Relaxed structures from a DFT study of an adatom of F on free-standing monolayer 1T-SnSe2

They can include metastable forms and reference structures, such as a clean host or a free molecule. Learned potentials proposed many of the starting structures, and made any amorphous part.

A slab (FSe72Sn36, charge -2, net moment 1 μB), relaxed in r2SCAN+rVV10:
109
Lattice="22.8928 0 0 -11.4464 19.8258 0 0 0 19" pbc="T T F"
Se 1.907 1.118 6.724
Se 5.739 1.112 6.696
Se 9.529 1.113 6.699
Se 13.361 1.118 6.732
Se 0.014 4.395 6.726
Se 3.82 4.407 6.714
Se 7.635 4.396 6.708
Se 11.449 4.406 6.721
Se 15.254 4.395 6.735
Se -1.919 7.704 6.692
Se 1.924 7.715 6.694
Se 5.718 7.714 6.704
Se 9.551 7.713 6.708
Se 13.342 7.715 6.702
Se 17.183 7.704 6.696
Se -3.814 10.998 6.679
Se 0.002 11.013 6.682
Se 3.82 10.998 6.691
Se 7.634 11.012 6.711
Se 11.448 10.997 6.696
Se 15.263 11.013 6.687
Se -5.734 14.327 6.678
Se -1.892 14.327 6.676
Se 1.908 14.333 6.686
Se 5.741 14.314 6.72
Se 9.527 14.314 6.721
Se 13.359 14.331 6.688
Se -7.638 17.616 6.688
Se -3.813 17.625 6.685
Se 0.013 17.617 6.69
Se 19.078 4.349 6.773
Se 3.866 17.654 6.766
Se 11.4 17.653 6.763
Se 20.912 1.061 6.948
Se 7.633 17.706 6.941
Se 17.245 1.06 6.954
Sn 3.812 0.008 8.268
Sn 7.633 0.001 8.268
Sn 11.455 0.008 8.273
Sn -0.034 0.059 8.315
Sn 15.302 0.058 8.323
Sn -1.872 3.244 8.319
Sn 17.141 3.243 8.326
Sn 1.913 3.306 8.305
Sn 5.726 3.305 8.284
Sn 9.541 3.305 8.288
Sn 13.355 3.305 8.314
Sn 0.006 6.6 8.27
Sn 3.818 6.609 8.281
Sn 7.633 6.609 8.287
Sn 11.449 6.609 8.289
Sn 15.26 6.6 8.278
Sn 19.079 6.579 8.278
Sn -5.719 9.906 8.261
Sn -1.907 9.906 8.257
Sn 1.91 9.913 8.263
Sn 5.726 9.913 8.279
Sn 9.541 9.913 8.282
Sn 13.356 9.913 8.27
Sn -7.634 13.223 8.257
Sn -3.813 13.217 8.256
Sn 0.008 13.223 8.254
Sn 3.827 13.218 8.264
Sn 7.633 13.215 8.3
Sn 11.439 13.218 8.267
Sn -5.728 16.524 8.256
Sn -1.898 16.524 8.256
Sn 1.936 16.537 8.27
Sn 5.794 16.524 8.312
Sn 9.472 16.524 8.312
Sn 13.33 16.537 8.269
Se -3.812 8.807 9.838
Se 0 8.828 9.84
Se 3.816 8.814 9.85
Se 15.267 8.829 9.846
Se -5.734 12.11 9.833
Se -1.891 12.109 9.83
Se 1.896 12.112 9.837
Se 13.371 12.113 9.841
Se -7.634 15.424 9.833
Se -3.814 15.436 9.831
Se 0.008 15.422 9.833
Se -5.71 18.714 9.841
Se -1.917 18.713 9.842
Se 0.06 2.235 9.945
Se 3.837 2.216 9.866
Se 7.632 2.2 9.856
Se 11.429 2.215 9.873
Se -1.901 5.501 9.857
Se 1.931 5.518 9.866
Se 5.719 5.505 9.862
Se 9.545 5.505 9.866
Se 13.335 5.518 9.875
Se 17.17 5.502 9.863
Se 7.632 8.82 9.861
Se 11.45 8.814 9.856
Se 5.726 12.093 9.862
Se 9.539 12.094 9.864
Se 3.825 15.42 9.85
Se 7.633 15.356 9.939
Se 11.441 15.421 9.851
Se -9.54 18.73 9.852
Se 1.913 18.728 9.857
Se 15.209 2.234 9.953
Se 19.082 2.54 10.217
Se 5.433 18.552 10.211
Se 9.834 18.554 10.208
Sn 19.08 -0.001 10.373
F 7.634 19.818 12.324

A slab (FSe72Sn36, charge -2, net moment 1 μB), relaxed in r2SCAN+rVV10:
109
Lattice="22.8928 0 0 -11.4464 19.8258 0 0 0 19" pbc="T T F"
Se 5.73 1.104 6.711
Se 9.546 1.104 6.681
Se 13.347 1.096 6.674
Se 17.166 1.114 6.697
Se 3.819 4.415 6.72
Se 7.643 4.416 6.699
Se 11.438 4.417 6.69
Se 15.271 4.42 6.696
Se 19.064 4.419 6.713
Se -1.901 7.704 6.703
Se 1.904 7.691 6.698
Se 5.728 7.714 6.694
Se 9.541 7.696 6.692
Se 13.358 7.709 6.697
Se 17.169 7.705 6.698
Se -3.802 11.019 6.697
Se -0.011 11.019 6.694
Se 3.823 11.017 6.685
Se 7.62 11.009 6.679
Se 11.46 11.014 6.69
Se 15.26 11.011 6.69
Se -5.722 14.323 6.686
Se -1.907 14.301 6.685
Se 1.905 14.314 6.678
Se 5.725 14.31 6.667
Se 9.545 14.307 6.692
Se 13.355 14.299 6.699
Se -3.832 17.63 6.679
Se 0.008 17.629 6.673
Se 3.812 17.63 6.664
Se -7.667 17.657 6.746
Se 7.687 17.657 6.73
Se 0.01 4.363 6.762
Se 1.846 1.069 6.919
Se 21.058 1.06 6.907
Se 11.444 17.709 6.9
Sn 11.448 0.001 8.25
Sn 15.271 0.009 8.24
Sn 3.823 13.224 8.25
Sn 7.643 13.22 8.241
Sn 1.917 16.525 8.243
Sn 5.751 16.537 8.243
Sn 7.626 0.009 8.253
Sn 3.78 0.062 8.297
Sn 19.117 0.061 8.277
Sn 1.944 3.243 8.307
Sn 20.953 3.242 8.292
Sn 5.729 3.308 8.292
Sn 9.541 3.305 8.268
Sn 13.355 3.305 8.264
Sn 17.168 3.306 8.283
Sn 0.002 6.58 8.281
Sn 3.821 6.6 8.269
Sn 7.633 6.61 8.274
Sn 11.449 6.61 8.273
Sn 15.264 6.61 8.276
Sn 19.075 6.6 8.273
Sn -5.722 9.914 8.275
Sn -1.905 9.905 8.276
Sn 1.907 9.907 8.27
Sn 5.725 9.914 8.262
Sn 9.54 9.914 8.264
Sn 13.356 9.914 8.27
Sn -3.821 13.223 8.266
Sn 0.001 13.218 8.267
Sn 11.447 13.215 8.273
Sn 15.252 13.219 8.256
Sn -5.747 16.537 8.259
Sn -1.914 16.524 8.254
Sn 9.611 16.526 8.274
Sn 13.283 16.525 8.279
Se 11.44 2.192 9.839
Se 15.253 2.198 9.844
Se 9.546 5.51 9.848
Se 13.351 5.519 9.848
Se 3.829 8.806 9.844
Se 7.623 8.81 9.846
Se 11.456 8.804 9.847
Se -5.727 12.136 9.843
Se -1.909 12.12 9.843
Se 1.915 12.136 9.838
Se 5.729 12.124 9.825
Se 9.534 12.114 9.84
Se 13.356 12.103 9.846
Se -7.635 15.41 9.833
Se -3.833 15.422 9.835
Se 0.017 15.421 9.83
Se 3.817 15.422 9.82
Se 7.653 15.408 9.82
Se -5.72 18.738 9.836
Se -1.907 18.739 9.828
Se 1.913 18.726 9.818
Se 5.723 18.749 9.821
Se 3.868 2.229 9.933
Se 7.66 2.2 9.852
Se 19.017 2.225 9.917
Se -1.918 5.509 9.852
Se 1.923 5.503 9.853
Se 5.741 5.531 9.86
Se 17.154 5.517 9.857
Se -3.804 8.803 9.853
Se -0.007 8.798 9.852
Se 15.25 8.807 9.852
Se 11.439 15.355 9.908
Se 0.004 2.526 10.198
Se -9.257 18.565 10.188
Se 9.257 18.56 10.173
Sn 0 -0.001 10.387
F 11.434 19.814 12.336

A slab (FSe72Sn36, net moment 1 μB), relaxed in r2SCAN+rVV10:
109
Lattice="22.8928 0 0 -11.4464 19.8258 0 0 0 19" pbc="T T F"
Se -5.718 14.289 7.415
Se -1.887 14.319 7.443
Se 13.348 14.26 7.419
Se -7.601 17.587 7.406
Se -3.795 17.639 7.443
Se 11.433 17.551 7.378
Se 1.945 1.082 7.505
Se 5.751 1.123 7.525
Se 9.552 1.121 7.534
Se 13.374 1.108 7.537
Se 17.189 1.129 7.532
Se 21.037 1.131 7.522
Se 15.251 4.411 7.531
Se 19.005 4.468 7.472
Se 13.329 7.688 7.521
Se 17.165 7.696 7.518
Se -3.815 11.003 7.459
Se 0.01 11.026 7.503
Se 7.6 10.986 7.523
Se 11.43 10.977 7.484
Se 15.239 10.985 7.464
Se 1.928 14.332 7.494
Se 5.728 14.315 7.5
Se 9.52 14.289 7.459
Se 0.037 17.649 7.488
Se 7.653 17.642 7.48
Se 3.83 17.653 7.507
Se 7.582 4.405 7.626
Se 11.412 4.401 7.56
Se -1.88 7.693 7.569
Se 5.684 7.663 7.638
Se 9.499 7.664 7.566
Se 3.82 11.007 7.552
Se 1.911 7.689 7.698
Se 0.113 4.383 7.846
Se 3.662 4.395 7.869
Sn 20.828 3.402 8.982
Sn -3.811 13.227 9.01
Sn 11.439 13.188 9.028
Sn 15.259 13.195 9.011
Sn -5.687 16.475 8.988
Sn -1.892 16.522 9.03
Sn 9.543 16.49 9.027
Sn 13.371 16.461 8.983
Sn -7.55 19.707 9.036
Sn 11.477 19.688 8.95
Sn 11.461 -0.001 9.099
Sn 15.276 0.003 9.109
Sn 13.344 3.306 9.129
Sn 17.138 3.318 9.108
Sn 11.433 6.6 9.13
Sn 15.24 6.615 9.102
Sn -3.843 6.669 9.138
Sn 5.723 9.936 9.143
Sn 9.526 9.897 9.104
Sn 13.338 9.901 9.072
Sn 17.148 9.926 9.068
Sn -1.934 9.982 9.07
Sn 0 13.243 9.054
Sn 3.821 13.238 9.09
Sn 7.631 13.214 9.071
Sn 1.922 16.532 9.073
Sn 5.736 16.529 9.076
Sn -3.794 19.802 9.074
Sn 7.652 19.82 9.076
Sn 5.73 3.258 9.248
Sn 9.536 3.292 9.153
Sn 7.627 6.592 9.206
Sn 1.891 9.966 9.155
Sn 1.909 2.997 9.302
Sn -0.064 6.729 9.271
Sn 3.86 6.661 9.304
F 0.198 1.674 10.07
Se -5.729 12.148 10.607
Se 9.542 12.131 10.645
Se 13.353 12.119 10.613
Se -1.941 12.176 10.626
Se -7.615 15.398 10.57
Se -3.816 15.401 10.591
Se 0.008 15.432 10.632
Se 7.669 15.433 10.64
Se 11.452 15.398 10.584
Se -5.683 18.61 10.618
Se -9.54 18.668 10.566
Se -1.896 18.707 10.648
Se 9.611 18.736 10.602
Se 7.668 2.139 10.74
Se 11.452 2.179 10.71
Se 15.299 2.198 10.702
Se 19.146 2.204 10.664
Se -1.989 5.502 10.738
Se 9.549 5.491 10.743
Se 13.354 5.519 10.701
Se 17.156 5.51 10.682
Se 7.615 8.821 10.727
Se 11.451 8.811 10.682
Se 15.241 8.818 10.66
Se -3.834 8.866 10.674
Se -0.108 8.993 10.745
Se 1.9 12.186 10.681
Se 5.737 12.155 10.683
Se 3.823 15.44 10.66
Se 1.926 18.721 10.673
Se 5.764 18.745 10.669
Se 3.896 1.911 10.763
Se 5.733 5.485 10.843
Se 3.825 8.915 10.792
Se 1.809 6.163 11.176
Se 1.217 3.993 11.622

A slab (FSe72Sn36, net moment 1 μB), relaxed in HSE06:
109
Lattice="22.9362 0 0 -11.4681 19.8634 0 0 0 19" pbc="T T F"
Se 19.034 4.48 7.399
Se 17.193 7.714 7.444
Se -3.817 11.028 7.402
Se 15.26 11.017 7.417
Se -5.731 14.324 7.385
Se -1.888 14.347 7.4
Se 13.369 14.295 7.409
Se -7.618 17.628 7.414
Se 11.46 17.591 7.394
Se -3.807 17.674 7.423
Se 0.038 17.68 7.446
Se 1.952 1.085 7.54
Se 5.755 1.12 7.536
Se 9.561 1.121 7.507
Se 13.396 1.104 7.481
Se 17.23 1.123 7.48
Se 21.095 1.122 7.518
Se 11.418 4.411 7.513
Se 15.273 4.419 7.458
Se -1.877 7.703 7.517
Se 9.504 7.68 7.544
Se 13.342 7.708 7.464
Se 0.019 11.046 7.46
Se 3.835 11.024 7.535
Se 7.612 11.009 7.514
Se 11.445 11.006 7.461
Se 5.745 14.336 7.482
Se 9.54 14.319 7.455
Se 1.94 14.355 7.458
Se 3.843 17.679 7.467
Se 7.678 17.669 7.464
Se 7.585 4.412 7.622
Se 5.693 7.675 7.636
Se 1.921 7.692 7.688
Se 0.12 4.376 7.845
Se 3.662 4.401 7.895
Sn 20.845 3.422 8.911
Sn -3.816 13.251 8.949
Sn 15.305 0.003 9.041
Sn 17.161 3.324 9.024
Sn 15.264 6.628 9.013
Sn 13.362 9.92 9.014
Sn 17.179 9.946 8.99
Sn -1.936 10.001 9
Sn 7.646 13.238 9.05
Sn 11.461 13.212 9.006
Sn 15.29 13.218 8.97
Sn 0.002 13.267 8.996
Sn -5.694 16.503 8.962
Sn 9.562 16.519 9.016
Sn 13.4 16.488 8.979
Sn -1.893 16.551 8.98
Sn 1.927 16.562 9.018
Sn 5.748 16.559 9.038
Sn -7.558 19.738 9.048
Sn 11.504 19.719 8.971
Sn -3.797 19.835 9.049
Sn 0.016 19.861 9.04
Sn 7.669 19.858 9.033
Sn 9.554 3.296 9.112
Sn 13.366 3.311 9.052
Sn 11.452 6.613 9.072
Sn -3.858 6.689 9.056
Sn 9.545 9.915 9.075
Sn 1.894 9.983 9.116
Sn 5.735 9.956 9.123
Sn 3.83 13.261 9.053
Sn 5.746 3.258 9.249
Sn 7.642 6.605 9.186
Sn -0.074 6.736 9.23
Sn 1.926 2.999 9.324
Sn 3.87 6.68 9.299
F 0.214 1.648 10.092
Se -5.732 12.16 10.531
Se -1.944 12.195 10.549
Se -7.618 15.411 10.532
Se -3.814 15.418 10.532
Se 11.484 2.182 10.636
Se 15.326 2.206 10.61
Se 19.171 2.226 10.583
Se 13.386 5.529 10.61
Se 17.182 5.522 10.578
Se 11.483 8.821 10.619
Se 15.273 8.826 10.569
Se -3.846 8.881 10.581
Se 13.385 12.13 10.558
Se 1.898 12.212 10.622
Se 5.744 12.182 10.643
Se 9.561 12.151 10.608
Se 11.472 15.419 10.558
Se 0.012 15.458 10.564
Se 3.824 15.471 10.602
Se 7.676 15.462 10.602
Se -5.675 18.632 10.592
Se -9.547 18.684 10.561
Se -1.886 18.738 10.589
Se 1.933 18.758 10.598
Se 5.768 18.79 10.604
Se 9.612 18.767 10.577
Se 7.702 2.137 10.704
Se -2.018 5.521 10.659
Se 9.578 5.499 10.689
Se 7.632 8.838 10.69
Se -0.122 9.011 10.678
Se 3.924 1.904 10.761
Se 5.747 5.503 10.82
Se 3.831 8.938 10.756
Se 1.789 6.187 11.135
Se 1.238 4.017 11.615

A slab (FSe72Sn36, charge +2, net moment 1 μB), relaxed in HSE06:
109
Lattice="22.9362 0 0 -11.4681 19.8634 0 0 0 19" pbc="T T F"
Se 9.544 1.109 6.796
Se 13.412 1.112 6.799
Se 7.618 4.406 6.786
Se 11.469 4.413 6.772
Se 15.317 4.414 6.807
Se -1.888 7.711 6.846
Se 5.712 7.706 6.803
Se 9.55 7.72 6.768
Se 13.386 7.723 6.766
Se 17.217 7.723 6.788
Se -3.813 11.045 6.77
Se 0.014 11.044 6.801
Se 3.825 11.043 6.8
Se 7.644 11.031 6.785
Se 11.47 11.036 6.779
Se 15.298 11.032 6.763
Se 9.562 14.344 6.836
Se 13.391 14.349 6.819
Se -5.737 14.381 6.788
Se -1.902 14.371 6.789
Se 1.93 14.369 6.799
Se 5.754 14.377 6.822
Se 0.008 17.67 6.799
Se 3.862 17.679 6.837
Se 5.635 1.073 6.933
Se 17.293 1.127 6.895
Se 19.161 4.412 6.912
Se 1.895 7.705 6.884
Se 11.467 17.458 6.868
Se -3.851 17.677 6.852
Se 21.044 1.218 6.978
Se 3.707 4.355 6.967
Se 7.693 17.71 6.951
Se -7.702 17.772 6.959
Se 0.044 4.348 7.062
Se 0.184 0.357 7.514
Sn 9.568 3.325 8.345
Sn 7.657 6.632 8.347
Sn 11.471 6.626 8.33
Sn -5.738 9.946 8.333
Sn 9.559 9.921 8.343
Sn 13.38 9.923 8.334
Sn -3.803 13.243 8.338
Sn 15.301 13.21 8.345
Sn 7.723 0.003 8.411
Sn 11.498 0.007 8.358
Sn 15.288 0.009 8.404
Sn 5.759 3.341 8.379
Sn 13.376 3.325 8.355
Sn 17.174 3.341 8.434
Sn 15.281 6.636 8.351
Sn -3.853 6.682 8.405
Sn 3.852 6.695 8.431
Sn -1.912 9.977 8.363
Sn 1.923 9.98 8.388
Sn 5.746 9.954 8.356
Sn 7.645 13.223 8.377
Sn 11.466 13.199 8.38
Sn 0.015 13.265 8.355
Sn 3.834 13.26 8.367
Sn -5.684 16.494 8.422
Sn 5.732 16.547 8.43
Sn -1.879 16.554 8.376
Sn 1.926 16.565 8.374
Sn -0.022 6.729 8.495
Sn 9.562 16.484 8.465
Sn 13.362 16.465 8.454
Sn 20.952 3.431 8.642
Sn 7.598 19.856 8.574
Sn -7.409 19.712 8.704
Sn 1.871 3.589 8.772
Se 7.626 2.214 9.945
Se 11.455 2.214 9.914
Se 9.551 5.516 9.903
Se 13.37 5.527 9.91
Se 7.642 8.818 9.913
Se 11.469 8.819 9.9
Se 15.293 8.841 9.904
Se -3.833 8.888 9.931
Se -5.723 12.149 9.901
Se 5.739 12.144 9.934
Se 9.556 12.106 9.934
Se 13.391 12.119 9.919
Se -1.905 12.168 9.92
Se 1.92 12.174 9.937
Se -3.782 15.425 9.95
Se 0.017 15.459 9.935
Se -1.861 18.765 9.95
Se 1.909 18.769 9.945
Se 3.681 2.124 9.991
Se 15.263 2.219 9.957
Se 5.732 5.509 9.956
Se 17.185 5.555 9.962
Se -0.005 8.924 9.988
Se 3.848 8.888 9.96
Se -7.609 15.416 9.961
Se 3.818 15.45 9.958
Se 7.639 15.415 9.992
Se 11.474 15.379 10.019
Se 5.673 18.755 10.036
Se 19.055 2.236 10.093
Se -1.948 5.662 10.076
Se -5.553 18.689 10.124
Se 1.949 5.733 10.171
Sn 0.006 0.066 10.306
Se -9.296 18.542 10.256
Se 9.303 18.591 10.267
Se -0.079 2.637 10.44
F 0.066 0.014 12.237

A slab (FSe72Sn36, charge +1), relaxed in HSE06:
109
Lattice="22.9362 0 0 -11.4681 19.8634 0 0 0 19" pbc="T T F"
Se 20.938 1.136 7.406
Se -0.04 4.446 7.433
Se 19.053 4.423 7.43
Se -1.95 7.735 7.407
Se 17.149 7.713 7.439
Se -3.856 11.031 7.419
Se 0.003 11.045 7.424
Se 13.369 14.231 7.396
Se 13.32 1.1 7.532
Se 17.145 1.102 7.473
Se 1.889 1.15 7.542
Se 15.222 4.402 7.485
Se 1.915 7.737 7.452
Se 5.73 7.721 7.539
Se 9.506 7.691 7.547
Se 13.322 7.699 7.492
Se 3.834 11.047 7.481
Se 7.641 11.04 7.519
Se 11.426 11.002 7.488
Se 15.264 11.019 7.464
Se -5.758 14.379 7.515
Se -1.909 14.36 7.47
Se 1.915 14.361 7.481
Se 5.742 14.358 7.499
Se 9.562 14.355 7.504
Se -0.031 17.664 7.547
Se 3.807 17.661 7.504
Se 7.635 17.667 7.484
Se 11.501 17.695 7.525
Se 9.475 1.095 7.643
Se 3.839 4.421 7.556
Se 7.577 4.356 7.646
Se 11.392 4.388 7.568
Se -3.851 17.673 7.684
Se -7.665 17.764 7.835
Se 5.621 0.981 7.897
Sn 13.36 16.324 8.892
Sn 19.063 0.019 9.03
Sn 22.807 0.101 8.976
Sn 17.15 3.318 9.026
Sn 20.958 3.358 8.994
Sn 15.25 6.61 9.039
Sn 19.072 6.63 8.99
Sn -0.044 6.679 8.985
Sn -1.921 9.931 8.97
Sn 1.896 9.946 9.01
Sn 13.35 9.901 9.039
Sn 17.183 9.901 9.007
Sn -3.795 13.184 9.007
Sn 0.001 13.228 9.016
Sn 3.815 13.248 9.05
Sn 11.435 13.193 9.043
Sn 9.537 16.575 9.048
Sn 15.264 0 9.069
Sn 13.337 3.306 9.096
Sn 1.825 3.448 9.061
Sn 7.609 6.625 9.144
Sn 11.43 6.609 9.102
Sn 3.789 6.656 9.077
Sn 5.716 9.946 9.077
Sn 9.527 9.917 9.087
Sn 15.31 13.174 9.062
Sn 7.631 13.251 9.074
Sn -1.896 16.508 9.119
Sn 1.908 16.546 9.072
Sn 5.721 16.559 9.062
Sn -0.001 19.849 9.134
Sn 9.518 3.313 9.202
Sn -5.691 16.429 9.215
Sn 7.697 0.008 9.296
Sn 3.537 0.163 9.314
Sn 5.67 3.347 9.265
F -9.96 19.222 10.092
Se -3.836 8.822 10.55
Se -0.094 2.249 10.57
Se 15.272 2.208 10.626
Se 19.077 2.228 10.573
Se -1.953 5.546 10.551
Se 13.359 5.519 10.642
Se 17.178 5.523 10.58
Se 1.808 5.624 10.613
Se 11.45 8.833 10.639
Se 15.27 8.821 10.591
Se -0.039 8.853 10.557
Se 3.783 8.861 10.621
Se -5.722 12.087 10.591
Se -1.905 12.082 10.565
Se 1.897 12.135 10.591
Se 13.355 12.123 10.595
Se 5.721 12.158 10.633
Se 9.554 12.163 10.64
Se -7.734 15.371 10.644
Se 0.019 15.406 10.635
Se 3.827 15.446 10.626
Se 7.659 15.47 10.627
Se 11.517 15.512 10.587
Se 5.738 18.767 10.62
Se 9.57 18.8 10.587
Se 11.454 2.191 10.704
Se 9.528 5.537 10.715
Se 5.678 5.585 10.73
Se 7.621 8.859 10.67
Se -3.741 15.26 10.675
Se 1.928 18.745 10.66
Se 7.598 2.224 10.825
Se 3.601 2.445 10.764
Se -1.841 18.696 10.756
Se -5.248 18.316 11.121
Se -7.399 18.925 11.604

A slab (FSe72Sn36, charge +1), relaxed in HSE06:
109
Lattice="22.9362 0 0 -11.4681 19.8634 0 0 0 19" pbc="T T F"
Se 3.974 4.414 6.612
Se -0.266 4.478 6.642
Se 1.895 7.714 6.619
Se 9.565 1.081 6.733
Se 13.395 1.1 6.704
Se 17.239 1.083 6.747
Se 7.657 4.376 6.731
Se 11.465 4.416 6.703
Se 15.273 4.42 6.694
Se 19.097 4.364 6.745
Se 5.756 7.734 6.677
Se 9.554 7.731 6.705
Se 13.367 7.746 6.698
Se 17.181 7.741 6.685
Se -1.957 7.768 6.673
Se 3.832 11.044 6.688
Se -3.854 11.089 6.701
Se -0.009 11.05 6.679
Se 7.658 11.064 6.728
Se 11.465 11.077 6.737
Se 15.271 11.094 6.727
Se 1.92 14.35 6.725
Se -1.924 14.364 6.743
Se -0.006 17.645 6.738
Se 21.001 1.029 6.754
Se -5.773 14.44 6.809
Se 5.75 14.362 6.775
Se 9.581 14.404 6.82
Se 3.839 17.645 6.757
Se 11.403 17.633 6.846
Se 5.694 1.001 6.906
Se 13.364 14.47 6.853
Se -3.862 17.662 6.851
Se 7.657 17.659 6.905
Se -7.756 17.873 7.086
Se 0.098 0.061 7.402
Sn 1.871 3.2 8.028
Sn -0.011 6.623 8.195
Sn 3.811 6.577 8.172
Sn -1.918 9.934 8.246
Sn 1.908 9.904 8.212
Sn 11.497 0.002 8.282
Sn 15.268 0.002 8.292
Sn 5.728 3.319 8.317
Sn 9.57 3.325 8.29
Sn 13.37 3.328 8.261
Sn 17.162 3.34 8.281
Sn 7.637 6.609 8.265
Sn 11.46 6.63 8.267
Sn 15.275 6.639 8.257
Sn -3.846 6.66 8.254
Sn -5.741 9.947 8.261
Sn 5.719 9.903 8.262
Sn 9.544 9.92 8.284
Sn 13.371 9.937 8.277
Sn -3.807 13.232 8.309
Sn 0.009 13.223 8.274
Sn 3.809 13.214 8.29
Sn 7.616 13.208 8.339
Sn -1.88 16.539 8.337
Sn 1.908 16.541 8.299
Sn 7.75 0.019 8.38
Sn 19.025 0.012 8.432
Sn -1.943 3.428 8.419
Sn -7.637 13.241 8.35
Sn 11.457 13.225 8.352
Sn 5.689 16.531 8.379
Sn -5.666 16.52 8.483
Sn 9.492 16.496 8.486
Sn -9.53 16.527 8.574
Sn -7.332 19.81 8.831
Se 1.904 5.396 9.653
Se 11.488 2.213 9.837
Se 15.273 2.221 9.835
Se 5.715 5.534 9.828
Se 9.56 5.54 9.841
Se 13.375 5.534 9.826
Se 17.183 5.558 9.827
Se 0.011 8.798 9.779
Se 3.791 8.768 9.774
Se 7.635 8.817 9.833
Se 11.465 8.839 9.837
Se 15.284 8.849 9.824
Se -3.845 8.855 9.82
Se -1.894 12.106 9.84
Se 1.904 12.097 9.824
Se 7.683 2.229 9.887
Se 19.067 2.249 9.895
Se -1.951 5.641 9.872
Se -5.726 12.134 9.869
Se 5.703 12.09 9.861
Se 9.543 12.124 9.886
Se 13.376 12.145 9.886
Se -3.749 15.384 9.943
Se 0.021 15.42 9.869
Se 3.791 15.416 9.891
Se -1.834 18.752 9.902
Se 1.912 18.758 9.858
Se 5.653 18.766 9.936
Se 3.909 2.193 10.005
Se -7.595 15.408 10.022
Se 7.585 15.381 9.971
Se 11.445 15.433 10.005
Se -5.493 18.641 10.165
Se 9.229 18.605 10.209
Se -0.188 2.593 10.29
Se -9.365 18.618 10.329
Sn 22.847 0.097 10.465
F 11.378 19.848 12.388

A slab (FSe72Sn36, charge +1), relaxed in HSE06:
109
Lattice="22.9362 0 0 -11.4681 19.8634 0 0 0 19" pbc="T T F"
Se 9.549 1.114 7.728
Se 13.357 1.111 7.703
Se 17.156 1.113 7.692
Se 20.924 1.162 7.674
Se 11.441 4.428 7.731
Se 15.261 4.432 7.697
Se 19.082 4.45 7.692
Se -1.899 7.717 7.725
Se 13.354 7.741 7.731
Se 17.185 7.74 7.703
Se -3.814 11.03 7.715
Se 0.02 11.022 7.734
Se 15.278 11.037 7.728
Se -5.729 14.338 7.743
Se -1.899 14.338 7.719
Se 1.933 14.335 7.733
Se 3.836 17.649 7.725
Se -3.813 17.656 7.743
Se 0.01 17.652 7.714
Se 5.726 1.102 7.796
Se 0.025 4.392 7.781
Se 3.803 4.372 7.836
Se 7.619 4.412 7.783
Se 1.925 7.702 7.777
Se 5.726 7.713 7.792
Se 9.538 7.735 7.771
Se 3.839 11.026 7.769
Se 7.652 11.047 7.792
Se 11.457 11.058 7.782
Se 5.76 14.345 7.776
Se 9.583 14.384 7.835
Se 13.377 14.353 7.794
Se 7.677 17.646 7.78
Se -7.631 17.648 7.86
Se 1.887 0.993 8.01
Se 11.551 17.733 8.009
Sn 15.253 0.005 9.27
Sn 19.008 0.016 9.281
Sn 22.654 0.163 9.312
Sn 9.556 3.317 9.312
Sn 13.359 3.321 9.274
Sn 17.158 3.336 9.256
Sn 20.958 3.394 9.281
Sn -0.006 6.629 9.322
Sn 7.643 6.624 9.348
Sn 11.457 6.627 9.31
Sn 15.272 6.634 9.274
Sn 19.09 6.652 9.27
Sn -5.73 9.928 9.277
Sn -1.903 9.928 9.284
Sn 1.917 9.93 9.324
Sn 5.734 9.932 9.35
Sn 9.552 9.932 9.347
Sn 13.373 9.929 9.312
Sn -7.613 13.198 9.306
Sn -3.796 13.222 9.285
Sn 0.015 13.234 9.288
Sn 3.827 13.238 9.323
Sn -5.671 16.517 9.327
Sn -1.88 16.54 9.285
Sn 1.919 16.547 9.283
Sn 5.725 16.554 9.32
Sn -3.767 19.858 9.306
Sn 0.005 19.861 9.277
Sn 1.9 3.318 9.432
Sn 5.742 3.318 9.383
Sn 3.821 6.621 9.367
Sn 7.644 13.244 9.366
Sn 11.465 13.231 9.382
Sn -9.484 16.444 9.421
Sn 9.544 16.558 9.431
Sn -7.514 19.853 9.424
Se 11.467 2.202 10.85
Se 15.27 2.217 10.827
Se 19.062 2.237 10.821
Se 13.376 5.52 10.848
Se 17.183 5.531 10.827
Se -3.827 8.835 10.844
Se 15.295 8.832 10.85
Se 1.904 18.76 10.844
Se 7.658 2.182 10.894
Se -0.125 2.275 10.915
Se 1.891 5.531 10.939
Se 5.731 5.517 10.932
Se 9.558 5.513 10.889
Se -1.954 5.552 10.863
Se -0.008 8.83 10.874
Se 3.815 8.832 10.911
Se 7.643 8.83 10.913
Se 11.473 8.83 10.888
Se -5.708 12.116 10.858
Se -1.896 12.127 10.851
Se 1.91 12.14 10.876
Se 5.727 12.143 10.91
Se 9.555 12.142 10.931
Se 13.407 12.141 10.893
Se -7.542 15.389 10.942
Se -3.773 15.421 10.865
Se 0.018 15.442 10.851
Se 3.818 15.455 10.873
Se 7.624 15.46 10.938
Se -5.628 18.701 10.943
Se -1.878 18.749 10.858
Se 5.683 18.78 10.863
Se 9.436 18.834 10.914
Se 3.829 2.178 10.98
Se 11.496 15.458 10.978
Se -8.94 18.4 11.326
F -10.506 19.31 11.325
